Relaxed structures: CsK2RhO2

One point defect at a time was put into CsK2RhO2: K vacancy; K-on-Cs antisite. The perfect cell has 30 atoms. Its lattice was held, and the atoms relaxed.

CsK2RhO2 (I4/mmm), spin-polarized, relaxed in r2SCAN:
{"group": "I4/mmm", "cell": {"a": 5.341, "c": 9.901}, "sites": [["Cs", "2a", 0, 0, 0], ["K", "4d", 0, 0.5, 0.25], ["O", "4e", 0, 0, 0.3096], ["Rh", "2b", 0, 0, 0.5]]}

CsK2RhO2 (I4/mmm), spin-polarized, relaxed in r2SCAN+D3(BJ)-ATM:
{"group": "I4/mmm", "cell": {"a": 5.305, "c": 9.864}, "sites": [["Cs", "2a", 0, 0, 0], ["K", "4d", 0, 0.5, 0.25], ["O", "4e", 0, 0, 0.3091], ["Rh", "2b", 0, 0, 0.5]]}

A neutral K vacancy in CsK2RhO2 (I4/mmm), 30-atom cell, spin-polarized, relaxed in r2SCAN:
{"group": "I-4", "cell": {"a": 11.942, "c": 9.901}, "sites": [["Cs", "2b", 0, 0, 0.5], ["Cs", "8g", 0.0913, 0.3359, 0.0338], ["K", "2d", 0, 0.5, 0.75], ["K", "8g", 0.0966, 0.7999, 0.7547], ["K", "8g", 0.1065, 0.8029, 0.2305], ["O", "4e", 0, 0, 0.1881], ["O", "8g", 0.0977, 0.2855, 0.3264], ["O", "8g", 0.1021, 0.3016, 0.7019], ["Rh", "2a", 0, 0, 0], ["Rh", "8g", 0.1046, 0.2918, 0.5138]]}

A neutral K vacancy in CsK2RhO2 (I4/mmm), 30-atom cell, spin-polarized, relaxed in PBEsol:
{"group": "I-4", "cell": {"a": 11.866, "c": 9.783}, "sites": [["Cs", "2b", 0, 0, 0.5], ["Cs", "8g", 0.0911, 0.3369, 0.0329], ["K", "2d", 0, 0.5, 0.75], ["K", "8g", 0.0972, 0.7996, 0.7559], ["K", "8g", 0.1067, 0.8032, 0.2302], ["O", "4e", 0, 0, 0.1891], ["O", "8g", 0.0979, 0.2858, 0.3243], ["O", "8g", 0.1012, 0.3017, 0.702], ["Rh", "2a", 0, 0, 0], ["Rh", "8g", 0.1036, 0.2921, 0.5127]]}

A neutral K vacancy in CsK2RhO2 (I4/mmm), 30-atom cell, spin-polarized, relaxed in r2SCAN+D3(BJ)-ATM:
{"group": "I-4", "cell": {"a": 11.863, "c": 9.864}, "sites": [["Cs", "2b", 0, 0, 0.5], ["Cs", "8g", 0.0915, 0.3353, 0.0324], ["K", "2d", 0, 0.5, 0.75], ["K", "8g", 0.0968, 0.8002, 0.7545], ["K", "8g", 0.1059, 0.8018, 0.2306], ["O", "4e", 0, 0, 0.1886], ["O", "8g", 0.0972, 0.2862, 0.3262], ["O", "8g", 0.1023, 0.3013, 0.703], ["Rh", "2a", 0, 0, 0], ["Rh", "8g", 0.1046, 0.2918, 0.5142]]}

A neutral K-on-Cs antisite in CsK2RhO2 (I4/mmm), 30-atom cell, spin-polarized, relaxed in r2SCAN:
{"group": "I4/m", "cell": {"a": 11.942, "c": 9.901}, "sites": [["Cs", "8h", 0.0987, 0.2987, 0.5], ["K", "2a", 0, 0, 0], ["K", "4d", 0, 0.5, 0.25], ["K", "16i", 0.0997, 0.8011, 0.247], ["O", "4e", 0, 0, 0.3088], ["O", "16i", 0.1001, 0.3003, 0.1902], ["Rh", "2b", 0, 0, 0.5], ["Rh", "8h", 0.0991, 0.2973, 0]]}

A neutral K-on-Cs antisite in CsK2RhO2 (I4/mmm), 30-atom cell, spin-polarized, relaxed in PBEsol:
{"group": "I4/m", "cell": {"a": 11.866, "c": 9.783}, "sites": [["Cs", "8h", 0.099, 0.2984, 0.5], ["K", "2a", 0, 0, 0], ["K", "4d", 0, 0.5, 0.25], ["K", "16i", 0.0996, 0.8011, 0.247], ["O", "4e", 0, 0, 0.3078], ["O", "16i", 0.1002, 0.3003, 0.1911], ["Rh", "2b", 0, 0, 0.5], ["Rh", "8h", 0.0994, 0.2979, 0]]}

A neutral K-on-Cs antisite in CsK2RhO2 (I4/mmm), 30-atom cell, spin-polarized, relaxed in r2SCAN+D3(BJ)-ATM:
{"group": "I4/m", "cell": {"a": 11.863, "c": 9.864}, "sites": [["Cs", "8h", 0.0986, 0.2987, 0.5], ["K", "2a", 0, 0, 0], ["K", "4d", 0, 0.5, 0.25], ["K", "16i", 0.0997, 0.8011, 0.247], ["O", "4e", 0, 0, 0.3082], ["O", "16i", 0.1002, 0.3004, 0.1907], ["Rh", "2b", 0, 0, 0.5], ["Rh", "8h", 0.0991, 0.2973, 0]]}
